Relaxed structures from a DFT study of perovskite SrTiO3 with 1 Hf for Ti in 4 formula units; (110) film clamped to the lattice of SrRuO3

They can include metastable forms, forms that only their symmetry keeps from distorting, and reference structures, such as a clean host or a free molecule. Many lattices were held, and may come from another functional. Learned potentials proposed many of the starting structures, and made any amorphous part.

A crystal, started in the perovskite structure (1 Hf, 12 O, 4 Sr and 3 Ti atoms), relaxed in PBEsol while clamped as a (110) film:
20
Lattice="3.9738 3.9665 -0.0051 3.9001 -3.9001 0 0 0 -7.8002" pbc="T T T"
O 6.194 -0.009 -6.028
O 3.892 1.696 -5.986
Ti 5.864 -1.904 -5.922
Hf 5.904 2.028 -5.861
O 3.969 -1.64 -5.693
O 1.679 0.075 -5.652
O 6.049 -1.753 -3.872
Sr 3.869 0.098 -3.875
Sr 7.807 0.115 -3.861
O 5.788 1.787 -3.836
O 3.928 -1.951 -2.09
O 1.976 0.006 -2.119
Ti 5.825 -1.847 -2.013
Ti 5.855 2.08 -1.964
O 5.885 0.033 -1.769
O 3.962 2.018 -1.804
Sr 3.898 -3.873 -0.093
O 2.117 -1.772 -0.066
Sr 3.916 0.033 -0.085
O 1.832 1.805 -0.003

A crystal, started in the perovskite structure (1 Hf, 12 O, 4 Sr and 3 Ti atoms), relaxed in r2SCAN+rVV10 while clamped as a (110) film:
20
Lattice="3.9715 3.966 -0.0054 3.9096 -3.9096 0 0 0 -7.8193" pbc="T T T"
O 6.193 -0.013 -6.017
O 3.891 1.702 -5.98
Ti 5.875 -1.915 -5.927
Hf 5.908 2.022 -5.875
O 3.972 -1.644 -5.738
O 1.676 0.075 -5.702
O 6.025 -1.784 -3.884
Sr 3.889 0.081 -3.877
Sr 7.824 0.092 -3.868
O 5.809 1.824 -3.849
O 3.932 -1.968 -2.072
O 1.989 0.006 -2.099
Ti 5.84 -1.868 -2.01
Ti 5.867 2.067 -1.968
O 5.878 0.029 -1.805
O 3.96 2.027 -1.837
Sr 3.908 -3.886 -0.085
O 2.089 -1.8 -0.066
Sr 3.921 0.028 -0.081
O 1.853 1.834 -0.006

A crystal, started in the perovskite structure (1 Hf, 12 O, 4 Sr and 3 Ti atoms), relaxed in LDA while clamped as a (110) film:
20
Lattice="3.9514 3.9104 -0.0151 3.8642 -3.8642 0 0 0 -7.7285" pbc="T T T"
O 6.166 -0.022 -6.026
O 3.862 1.646 -5.887
Ti 5.822 -1.898 -5.847
Hf 5.867 1.989 -5.816
O 3.934 -1.594 -5.713
O 1.641 0.078 -5.57
O 5.936 -1.699 -3.853
Sr 3.857 0.069 -3.834
Sr 7.749 0.071 -3.816
O 5.793 1.718 -3.814
O 1.961 0.011 -2.147
O 3.881 -1.943 -2.022
Ti 5.798 -1.862 -1.976
Ti 5.839 2.021 -1.958
O 3.924 1.995 -1.857
O 5.832 0.029 -1.727
Sr 3.883 -3.842 -0.095
O 2.022 -1.693 -0.069
Sr 3.897 0.023 -0.08
O 1.87 1.743 -0.018
